Relaxed structures from a DFT study of these cases:
- MoO2Cl2 adsorbed on a full inhibitor layer of butylphosphonic acid (bound by BuPO3H2 → PC4H10O3* + ½ H2; 5.4 per nm²) on bare Cu(111)
- the reaction [C4H10O3P]* + MoO2Cl2 → Cl* + [C4H10O3P]MoO2Cl* at a full inhibitor layer of butylphosphonic acid (bound by BuPO3H2 → PC4H10O3* + ½ H2; 5.4 per nm²) on bare Cu(111)
- the reaction MoO2Cl2 → MoO2Cl* + Cl* at a full inhibitor layer of butylphosphonic acid (bound by BuPO3H2 → PC4H10O3* + ½ H2; 5.4 per nm²) on bare Cu(111)
- MoO2Cl2 adsorbed on a full inhibitor layer of butylphosphonic acid (bound by BuPO3H2 → PC4H10O3* + ½ H2; 5.4 per nm²), less one molecule per cell, on bare Cu(111)
- the reaction [C4H10O3P]* + MoO2Cl2 → Cl* + [C4H10O3P]MoO2Cl* at a full inhibitor layer of butylphosphonic acid (bound by BuPO3H2 → PC4H10O3* + ½ H2; 5.4 per nm²), less one molecule per cell, on bare Cu(111)

They can include metastable forms and reference structures, such as a clean host or a free molecule. Learned potentials proposed many of the starting structures, and made any amorphous part.

A slab (C32Cu108H80O24P8), relaxed in r2SCAN+rVV10 with the first 54 atoms held:
252
Lattice="13.0813 0 0 -6.5407 11.3288 0 0 0 27.5" pbc="T T F"
Cu 2.907 0 6
Cu 7.267 0 6
Cu 11.628 0 6
Cu 0.727 1.259 6
Cu 5.087 1.259 6
Cu 9.448 1.259 6
Cu -1.454 2.518 6
Cu 2.907 2.518 6
Cu 7.267 2.518 6
Cu 0.727 3.776 6
Cu 5.087 3.776 6
Cu 9.448 3.776 6
Cu -1.454 5.035 6
Cu 2.907 5.035 6
Cu 7.267 5.035 6
Cu -3.634 6.294 6
Cu 0.727 6.294 6
Cu 5.087 6.294 6
Cu -1.454 7.553 6
Cu 2.907 7.553 6
Cu 7.267 7.553 6
Cu -3.634 8.811 6
Cu 0.727 8.811 6
Cu 5.087 8.811 6
Cu -5.814 10.07 6
Cu -1.453 10.07 6
Cu 2.907 10.07 6
Cu 1.454 0 8.055
Cu 5.814 0 8.055
Cu 10.174 0 8.055
Cu -0.727 1.259 8.055
Cu 3.634 1.259 8.055
Cu 7.994 1.259 8.055
Cu 1.454 2.518 8.055
Cu 5.814 2.518 8.055
Cu 10.174 2.518 8.055
Cu -0.727 3.776 8.055
Cu 3.634 3.776 8.055
Cu 7.994 3.776 8.055
Cu -2.907 5.035 8.055
Cu 1.454 5.035 8.055
Cu 5.814 5.035 8.055
Cu -0.727 6.294 8.055
Cu 3.634 6.294 8.055
Cu 7.994 6.294 8.055
Cu -2.907 7.553 8.055
Cu 1.454 7.553 8.055
Cu 5.814 7.553 8.055
Cu -5.087 8.811 8.055
Cu -0.727 8.811 8.055
Cu 3.634 8.811 8.055
Cu -2.907 10.07 8.055
Cu 1.454 10.07 8.055
Cu 5.814 10.07 8.055
Cu 2.174 1.239 10.064
Cu 6.537 1.255 10.063
Cu 10.914 1.258 10.117
Cu -0.002 2.525 10.112
Cu 4.356 2.521 10.081
Cu 8.709 2.5 10.113
Cu 10.889 3.741 10.137
Cu 2.174 3.787 10.092
Cu 0.002 5.012 10.13
Cu 8.719 5.007 10.103
Cu -2.195 6.28 10.124
Cu 2.171 6.278 10.114
Cu 6.534 6.272 10.111
Cu -0.012 7.53 10.086
Cu 4.362 7.525 10.125
Cu 8.706 7.52 10.067
Cu -2.166 8.785 10.108
Cu 2.164 8.807 10.128
Cu 6.499 8.812 10.098
Cu -0.011 10.044 10.114
Cu -4.387 10.057 10.086
Cu 4.317 10.055 10.133
Cu -2.187 11.289 10.084
Cu 2.178 11.316 10.105
Cu 6.518 11.304 10.057
Cu 6.534 3.755 10.177
Cu 4.371 5.014 10.165
Cu 0.718 1.214 12.019
Cu 5.056 1.237 12.022
Cu 2.899 2.477 12.02
Cu -3.643 8.785 12.039
Cu 9.506 1.233 12.098
Cu 9.458 3.731 12.149
Cu -1.456 5.01 12.122
Cu -3.628 6.292 12.134
Cu 0.712 6.252 12.138
Cu 2.889 7.539 12.118
Cu 7.258 7.603 12.053
Cu 0.706 8.775 12.136
Cu 7.269 10.047 12.127
Cu -3.646 11.29 12.089
Cu 0.659 11.307 12.051
Cu 5.043 11.289 12.1
Cu -1.406 2.536 12.238
Cu 7.27 2.471 12.183
Cu 0.751 3.788 12.217
Cu 7.27 5.02 12.152
Cu 2.929 5.093 12.158
Cu 5.138 6.267 12.213
Cu -1.503 7.507 12.183
Cu 5.007 8.804 12.153
Cu -1.478 10.025 12.168
Cu 2.82 10.062 12.244
Cu 5.11 3.701 12.266
O 2.175 3.152 13.738
O -0.009 7.515 13.672
O 6.344 11.303 13.651
O 7.156 1.006 13.816
O 8.524 6.01 13.894
O 2.964 0.139 14.04
O -0.882 2.342 14.149
O 9.082 3.611 14.111
O 4.914 8.887 14.123
O -1.462 10.081 14.136
O 4.665 3.075 14.332
O 5.471 6.401 14.338
O 2.12 10.306 14.275
O 3.304 5.204 14.439
H 7.861 7.255 14.36
O 7.298 8.117 14.393
O 9.572 1.253 14.478
H 9.422 2.289 14.473
H 4.197 5.69 14.555
P 8.27 0.389 14.687
P 3.287 3.645 14.684
H 1.859 0.864 14.752
P -0.312 1.072 14.757
P 5.773 7.837 14.785
H 2.18 8.74 14.772
P 9.12 4.956 14.899
O 2.154 7.756 14.906
P -2.487 10.853 14.938
P 0.674 7.173 15.043
H 4.869 1.52 15.191
O 1.121 1.228 15.336
O 0.722 5.716 15.338
O -2.601 5.327 15.385
O 4.711 0.711 15.746
H 7.015 4.312 15.8
H -4.329 9.783 15.932
H 4.699 11.004 15.918
H -2.891 8.783 15.996
H -0.411 9.061 16.021
C 11.859 0.529 16.208
C 7.884 4.844 16.207
C -3.261 9.797 16.176
H -1.894 4.246 16.316
C 7.702 0.513 16.383
H 7.216 1.494 16.449
H 2.936 2.171 16.437
C 2.81 3.251 16.357
H 1.737 3.441 16.415
H 7.554 5.87 16.408
C -0.123 8.069 16.375
H 11.192 1.352 16.46
H 0.348 11.115 16.466
H 3.72 7.094 16.575
H -1.04 7.506 16.59
C 5.664 8.028 16.57
H 5.427 9.082 16.733
H 0.558 5.279 16.84
O -1.503 3.662 17.045
H 6.655 7.857 17
H 5.011 6.109 17.239
C 4.611 7.124 17.209
H -6.185 10.712 17.178
H 8.815 3.236 17.323
H 4.619 3.974 17.318
C 12.77 0.224 17.403
H 2.715 10.74 17.419
C 8.691 0.343 17.531
H 9.424 1.153 17.513
C 3.54 3.934 17.504
C 8.409 4.238 17.503
H 1.497 8.941 17.514
H 0.346 1.08 17.572
H 3.182 4.962 17.592
C 0.773 8.125 17.623
C -3.054 10.192 17.638
H 1.362 7.207 17.698
O 0.481 5.013 17.813
H -1.989 10.355 17.836
H -3.549 11.151 17.832
H 9.247 4.843 17.857
P -0.981 4.569 18.229
H 6.609 3.395 18.356
H -3.112 8.165 18.373
H -4.662 8.988 18.388
H 3.754 8.564 18.545
H 4.793 10.41 18.535
C 7.344 4.176 18.591
H 6.787 5.12 18.591
O -1.889 5.674 18.607
C 4.2 7.565 18.61
C -3.591 9.127 18.587
H 3.726 2.194 18.749
C 5.444 11.278 18.674
C 3.278 3.193 18.812
C 7.949 0.35 18.866
H 11.32 0.797 18.856
H 7.356 1.269 18.933
H 2.197 3.045 18.914
H -0.81 7.514 18.921
C -0.026 8.275 18.911
H -0.531 9.247 18.918
H 0.688 10.856 18.869
H 3.395 6.911 18.956
H -0.049 2.612 19.2
H 6.171 8.176 19.306
C -0.664 3.433 19.579
C 5.327 7.564 19.631
H 6.983 10.19 19.749
H 5.699 6.552 19.804
H -1.624 3.008 19.89
H 4.886 4.106 19.948
C 6.338 11.06 19.885
H 8.541 3.027 19.985
C 3.811 3.929 20.032
C 7.951 3.947 19.968
C -3.379 9.492 20.05
H 2.927 10.662 20.041
C 8.854 0.236 20.084
H 0.446 0.594 20.055
H 3.325 4.902 20.143
H 9.535 1.086 20.16
H 8.624 4.768 20.225
H 1.262 7.119 20.198
C 0.834 8.124 20.156
H 1.661 8.838 20.174
H -2.314 9.544 20.285
H -3.818 10.465 20.284
H 0.917 4.648 20.391
H 4.99 7.96 20.592
H 7.189 3.866 20.745
H -3.827 8.751 20.714
C 0.023 4.129 20.753
H 5.753 10.9 20.793
H 3.636 3.364 20.95
H 8.267 0.197 21.003
H -0.642 4.905 21.148
H 0.246 8.27 21.065
H 1.123 2.427 21.461
C 0.423 3.168 21.864
H -0.457 2.605 22.195
H 1.946 4.44 22.733
C 1.059 3.885 23.047
H 0.362 4.601 23.488
H 1.361 3.185 23.828

A slab (C28Cl2Cu108H70MoO23P7), relaxed in r2SCAN+rVV10 with the first 54 atoms held:
239
Lattice="13.0813 0 0 -6.5407 11.3288 0 0 0 30" pbc="T T F"
Cu 2.907 0 6
Cu 7.267 0 6
Cu 11.628 0 6
Cu 0.727 1.259 6
Cu 5.087 1.259 6
Cu 9.448 1.259 6
Cu -1.454 2.518 6
Cu 2.907 2.518 6
Cu 7.267 2.518 6
Cu 0.727 3.776 6
Cu 5.087 3.776 6
Cu 9.448 3.776 6
Cu -1.454 5.035 6
Cu 2.907 5.035 6
Cu 7.267 5.035 6
Cu -3.634 6.294 6
Cu 0.727 6.294 6
Cu 5.087 6.294 6
Cu -1.454 7.553 6
Cu 2.907 7.553 6
Cu 7.267 7.553 6
Cu -3.634 8.811 6
Cu 0.727 8.811 6
Cu 5.087 8.811 6
Cu -5.814 10.07 6
Cu -1.453 10.07 6
Cu 2.907 10.07 6
Cu 1.454 0 8.056
Cu 5.814 0 8.056
Cu 10.174 0 8.056
Cu -0.727 1.259 8.056
Cu 3.634 1.259 8.056
Cu 7.994 1.259 8.056
Cu 1.454 2.518 8.056
Cu 5.814 2.518 8.056
Cu 10.174 2.518 8.056
Cu -0.727 3.776 8.056
Cu 3.634 3.776 8.056
Cu 7.994 3.776 8.056
Cu -2.907 5.035 8.056
Cu 1.454 5.035 8.056
Cu 5.814 5.035 8.056
Cu -0.727 6.294 8.056
Cu 3.634 6.294 8.056
Cu 7.994 6.294 8.056
Cu -2.907 7.553 8.056
Cu 1.454 7.553 8.056
Cu 5.814 7.553 8.056
Cu -5.087 8.811 8.056
Cu -0.727 8.811 8.056
Cu 3.634 8.811 8.056
Cu -2.907 10.07 8.056
Cu 1.454 10.07 8.056
Cu 5.814 10.07 8.056
Cu 4.344 0.01 10.089
Cu 2.181 1.237 10.148
Cu 6.534 1.239 10.095
Cu 10.902 1.231 10.093
Cu 0.001 2.509 10.082
Cu 4.337 2.51 10.084
Cu 8.735 2.491 10.122
Cu 2.166 3.753 10.127
Cu 6.539 3.765 10.091
Cu 10.898 3.771 10.117
Cu 0.005 5.042 10.106
Cu 4.349 5.024 10.113
Cu 8.719 4.992 10.085
Cu -2.177 6.278 10.136
Cu 2.161 6.296 10.105
Cu 6.522 6.265 10.093
Cu -0.026 7.547 10.099
Cu 4.37 7.529 10.115
Cu 8.71 7.525 10.068
Cu -2.188 8.799 10.079
Cu 2.194 8.818 10.103
Cu 6.516 8.81 10.13
Cu -4.372 10.05 10.123
Cu -0.015 10.074 10.09
Cu 4.359 10.062 10.141
Cu 2.161 11.312 10.109
Cu 6.545 11.301 10.101
Cu 9.456 1.217 12.132
Cu 0.754 1.251 12.101
Cu 5.066 1.257 12.091
Cu 7.295 2.495 12.084
Cu 11.621 2.489 12.073
Cu 0.711 3.771 12.117
Cu 5.074 3.768 12.084
Cu 2.877 5.045 12.111
Cu 7.258 4.985 12.108
Cu 9.45 6.231 12.067
Cu 0.73 6.389 12.146
Cu 7.241 7.526 12.06
Cu 2.895 7.566 12.108
Cu -3.659 8.725 12.081
Cu 0.721 8.843 12.069
Cu -1.461 10.081 12.057
Cu 5.123 11.304 12.132
Cu 2.881 2.516 12.202
Cu 9.479 3.686 12.198
Cu -1.45 5.015 12.162
Cu 5.073 6.238 12.177
Cu -1.464 7.567 12.176
Cu 5.069 8.787 12.189
Cu 7.294 9.995 12.199
Cu 2.888 10.056 12.174
Cu -3.636 11.289 12.17
Cu 0.675 11.318 12.168
O 5.547 2.466 13.748
O 8.224 5.895 13.742
O -0.412 0.958 13.787
O 9.638 0.049 13.885
O -0.212 4.194 13.898
O -2.579 10.62 13.902
O -2.518 8.09 13.99
O 0.457 6.653 14.134
O 4.349 8.565 14.091
O 5.128 6.148 14.21
O 0.595 11.282 14.224
O 9.343 3.678 14.279
O -5.782 10.099 14.266
O 3.11 2.493 14.395
H 2.331 3.924 14.702
O 2.09 4.887 14.735
P 0.539 5.258 14.717
H -2.676 6.733 14.737
P 8.98 5.069 14.798
P -2.298 9.399 14.781
H -0.262 10.187 14.846
P 0.275 0.099 14.86
P 8.492 0.202 14.897
P 4.559 2.667 14.906
H 4.873 4.897 14.939
H 6.77 8.778 14.929
H 2.082 1.431 14.994
H 8.873 2.395 15.007
P 4.998 7.488 14.951
O -2.789 5.837 15.188
O -0.829 9.477 15.306
O 6.429 7.961 15.414
O 1.446 0.882 15.542
O 4.754 4.073 15.541
O 8.553 1.615 15.567
H 4.959 10.41 15.793
H 4.761 0.563 15.949
H -4.277 8.888 15.934
H 1.85 9.401 15.885
H 7.119 4.344 16.039
H 3.219 6.57 16.176
C -3.323 9.319 16.248
C 5.695 11.105 16.209
C 4.887 1.592 16.289
C 8.002 4.943 16.283
C 2.098 10.396 16.272
H 11.711 0.713 16.428
H -1.319 3.531 16.352
C 0.005 5.222 16.427
H 5.948 1.723 16.53
H -0.822 5.925 16.535
H 7.647 5.957 16.497
C 4.061 7.211 16.457
H 0.353 3.088 16.638
H -3.537 10.344 16.571
H 3.147 10.379 16.574
H 3.642 8.176 16.753
C -0.415 3.828 16.896
H 0.836 5.607 17.028
H -2.422 7.507 17.023
H 2.945 1.773 17.225
H 9.118 3.356 17.239
H 6.925 9.637 17.215
H 0.177 10.812 17.184
H 5.258 5.634 17.332
C -2.708 8.499 17.386
C 3.998 1.901 17.498
C 8.75 4.358 17.481
C 6.358 10.537 17.466
C 1.227 10.748 17.482
C 4.846 6.604 17.622
H 9.628 4.974 17.701
H -1.785 8.976 17.73
H 4.121 2.951 17.786
H 8.054 0.409 17.855
H 5.699 7.249 17.862
H -5.998 11.261 17.852
H 8.494 7.84 18.189
H 1.071 8.731 18.214
H 4.675 9.41 18.171
H 10.992 2.171 18.389
C -0.657 3.797 18.398
H -2.261 11.287 18.376
H 6.946 3.721 18.454
C 5.341 10.193 18.548
H 3.125 5.782 18.619
C -3.678 8.339 18.55
C 1.368 9.715 18.593
C 4.316 1.008 18.691
H -0.421 1.673 18.697
C 7.852 4.286 18.709
H -1.365 4.589 18.669
H 4.707 11.064 18.747
C -1.16 2.452 18.893
H 0.285 4.036 18.902
C 3.976 6.429 18.864
H -3.995 9.33 18.899
H 2.425 9.632 18.874
H 5.347 1.19 19.014
H 7.514 5.298 18.963
H 3.548 7.399 19.146
H -2.756 6.557 19.374
H 2.327 1.001 19.55
O 0.477 6.697 19.631
H -0.525 10.081 19.586
H 8.824 2.618 19.696
C -3.075 7.55 19.703
H 6.616 8.841 19.665
C 3.354 1.233 19.849
H 5.11 4.837 19.801
C 5.995 9.723 19.839
C 0.542 10.064 19.822
C 8.538 3.651 19.91
H -1.355 2.465 19.968
C 4.751 5.842 20.035
H -2.191 8.054 20.102
H 3.366 2.274 20.179
H 9.447 4.196 20.177
H 0.81 11.052 20.208
H 5.622 6.458 20.275
H 6.638 10.501 20.258
H -3.786 7.418 20.521
H 0.695 9.341 20.622
H 5.249 9.462 20.593
H 3.603 0.604 20.705
H 7.885 3.644 20.784
O 1.76 4.571 20.847
H 4.136 5.77 20.932
Mo 0.745 5.898 21.096
Cl -1.232 5.216 21.97
Cl 1.735 7.325 22.55

A slab (C28Cl2Cu108H70MoO23P7), relaxed in r2SCAN+rVV10 with the first 54 atoms held:
239
Lattice="13.0813 0 0 -6.5407 11.3288 0 0 0 30" pbc="T T F"
Cu 2.907 0 6
Cu 7.267 0 6
Cu 11.628 0 6
Cu 0.727 1.259 6
Cu 5.087 1.259 6
Cu 9.448 1.259 6
Cu -1.454 2.518 6
Cu 2.907 2.518 6
Cu 7.267 2.518 6
Cu 0.727 3.776 6
Cu 5.087 3.776 6
Cu 9.448 3.776 6
Cu -1.454 5.035 6
Cu 2.907 5.035 6
Cu 7.267 5.035 6
Cu -3.634 6.294 6
Cu 0.727 6.294 6
Cu 5.087 6.294 6
Cu -1.454 7.553 6
Cu 2.907 7.553 6
Cu 7.267 7.553 6
Cu -3.634 8.811 6
Cu 0.727 8.811 6
Cu 5.087 8.811 6
Cu -5.814 10.07 6
Cu -1.453 10.07 6
Cu 2.907 10.07 6
Cu 1.454 0 8.056
Cu 5.814 0 8.056
Cu 10.174 0 8.056
Cu -0.727 1.259 8.056
Cu 3.634 1.259 8.056
Cu 7.994 1.259 8.056
Cu 1.454 2.518 8.056
Cu 5.814 2.518 8.056
Cu 10.174 2.518 8.056
Cu -0.727 3.776 8.056
Cu 3.634 3.776 8.056
Cu 7.994 3.776 8.056
Cu -2.907 5.035 8.056
Cu 1.454 5.035 8.056
Cu 5.814 5.035 8.056
Cu -0.727 6.294 8.056
Cu 3.634 6.294 8.056
Cu 7.994 6.294 8.056
Cu -2.907 7.553 8.056
Cu 1.454 7.553 8.056
Cu 5.814 7.553 8.056
Cu -5.087 8.811 8.056
Cu -0.727 8.811 8.056
Cu 3.634 8.811 8.056
Cu -2.907 10.07 8.056
Cu 1.454 10.07 8.056
Cu 5.814 10.07 8.056
Cu 4.343 0.009 10.09
Cu 2.18 1.237 10.148
Cu 6.533 1.238 10.096
Cu 10.901 1.232 10.094
Cu 0 2.509 10.082
Cu 4.336 2.508 10.086
Cu 8.736 2.491 10.122
Cu 2.165 3.754 10.127
Cu 6.538 3.764 10.091
Cu 10.898 3.771 10.12
Cu 0.005 5.043 10.108
Cu 4.349 5.023 10.112
Cu 8.719 4.992 10.085
Cu -2.175 6.277 10.138
Cu 2.161 6.298 10.109
Cu 6.522 6.266 10.093
Cu -0.026 7.547 10.102
Cu 4.369 7.528 10.116
Cu 8.71 7.524 10.069
Cu -2.188 8.797 10.081
Cu 2.194 8.817 10.105
Cu 6.516 8.808 10.131
Cu -4.373 10.049 10.125
Cu -0.015 10.074 10.09
Cu 4.357 10.061 10.14
Cu 2.159 11.312 10.111
Cu 6.545 11.301 10.101
Cu 0.751 1.25 12.101
Cu 9.455 1.218 12.136
Cu 5.065 1.256 12.093
Cu 7.294 2.495 12.081
Cu 11.618 2.488 12.074
Cu 0.711 3.771 12.115
Cu 5.073 3.765 12.086
Cu 2.878 5.043 12.11
Cu 7.255 4.983 12.105
Cu 9.451 6.231 12.065
Cu 7.241 7.525 12.063
Cu 2.896 7.567 12.118
Cu -3.66 8.726 12.082
Cu 0.721 8.844 12.069
Cu -1.462 10.079 12.057
Cu 5.12 11.303 12.127
Cu 2.877 2.516 12.202
Cu 9.475 3.688 12.201
Cu -1.451 5.014 12.169
Cu 5.073 6.236 12.176
Cu 0.732 6.389 12.151
Cu -1.463 7.567 12.182
Cu 5.071 8.787 12.187
Cu 7.29 9.995 12.201
Cu 2.888 10.059 12.175
Cu -3.639 11.288 12.172
Cu 0.673 11.318 12.17
O 8.212 5.91 13.733
O -0.416 0.967 13.786
O 5.529 2.458 13.755
O 9.63 0.052 13.89
O -0.237 4.201 13.889
O -2.594 10.619 13.903
O -2.519 8.09 13.994
O 0.452 6.653 14.142
O 4.303 8.542 14.075
O 5.119 6.141 14.21
O 0.586 11.284 14.224
O 9.32 3.691 14.282
O -5.807 10.096 14.269
O 3.089 2.484 14.393
H 2.302 3.906 14.706
P 0.517 5.255 14.722
H -2.694 6.739 14.746
O 2.062 4.869 14.755
P 8.954 5.081 14.799
P -2.312 9.402 14.786
P 0.258 0.1 14.86
P 8.482 0.204 14.899
P 4.536 2.663 14.908
H 4.855 4.893 14.935
P 4.962 7.479 14.948
H 6.727 8.785 14.933
H -0.279 10.194 14.855
H 2.068 1.425 14.999
H 8.856 2.399 15.01
O -2.82 5.849 15.205
O -0.848 9.491 15.322
O 6.378 7.977 15.427
O 1.433 0.874 15.548
O 4.727 4.071 15.539
O 8.541 1.617 15.571
H 4.936 10.416 15.784
H -4.296 8.875 15.923
H 1.825 9.406 15.885
H 4.718 0.563 15.968
H 7.076 4.359 16.013
H 3.184 6.538 16.156
C -3.349 9.317 16.245
C 5.669 11.112 16.203
C 4.857 1.594 16.298
H -1.374 3.537 16.323
C 7.957 4.957 16.269
C 2.082 10.397 16.274
H 11.681 0.72 16.415
C -0.033 5.214 16.427
C 4.014 7.191 16.445
H 5.92 1.716 16.537
H -0.852 5.926 16.533
H 7.6 5.971 16.479
H 0.289 3.075 16.633
H -3.576 10.34 16.561
H 3.13 10.37 16.576
H 3.578 8.15 16.736
C -0.475 3.822 16.882
H 0.798 5.583 17.037
H -2.435 7.517 17.036
H 2.919 1.822 17.231
H 9.056 3.367 17.238
H 6.907 9.657 17.22
H 0.167 10.844 17.184
H 5.227 5.632 17.33
C -2.738 8.507 17.392
C 3.973 1.925 17.506
C 8.686 4.368 17.477
C 6.322 10.548 17.466
C 1.214 10.754 17.484
C 4.796 6.595 17.618
H 9.562 4.983 17.711
H -1.825 8.996 17.747
H 4.121 2.971 17.793
H 8.06 0.405 17.87
H 5.635 7.253 17.87
H -6.05 11.281 17.866
H 4.649 9.389 18.14
H 8.459 7.832 18.171
H 1.008 8.733 18.193
H 10.893 2.174 18.341
H 6.865 3.737 18.421
C -0.742 3.788 18.381
H -2.342 11.306 18.389
C -3.722 8.338 18.544
C 5.294 10.182 18.531
H -1.444 4.588 18.642
H 3.082 5.733 18.592
C 1.328 9.705 18.584
C 4.268 1.026 18.7
H -0.532 1.662 18.689
C 7.77 4.295 18.692
H 4.641 11.041 18.722
C 3.913 6.402 18.847
C -1.268 2.449 18.866
H 0.195 4.015 18.9
H 7.436 5.307 18.947
H -4.052 9.327 18.888
H 2.381 9.594 18.866
H 5.306 1.178 19.02
H 3.456 7.362 19.118
H -2.798 6.564 19.381
H 2.282 1.093 19.564
O 0.402 6.694 19.616
H -0.558 10.109 19.576
H 8.717 2.615 19.682
C -3.127 7.555 19.705
H 6.58 8.853 19.663
H 5.076 4.844 19.806
C 5.935 9.719 19.831
C 0.507 10.06 19.815
C 3.318 1.286 19.86
H 11.594 2.466 19.936
C 8.435 3.649 19.898
C 4.685 5.839 20.032
H -2.252 8.066 20.115
H 3.37 2.325 20.192
H 9.344 4.186 20.182
H 0.8 11.034 20.216
H 5.534 6.48 20.285
H 6.551 10.51 20.267
H -3.848 7.419 20.513
H 0.637 9.321 20.606
H 5.182 9.437 20.57
H 3.545 0.647 20.716
H 7.769 3.64 20.763
O 1.694 4.567 20.819
H 4.057 5.751 20.919
Mo 0.669 5.884 21.073
Cl -1.307 5.179 21.937
Cl 1.639 7.305 22.548
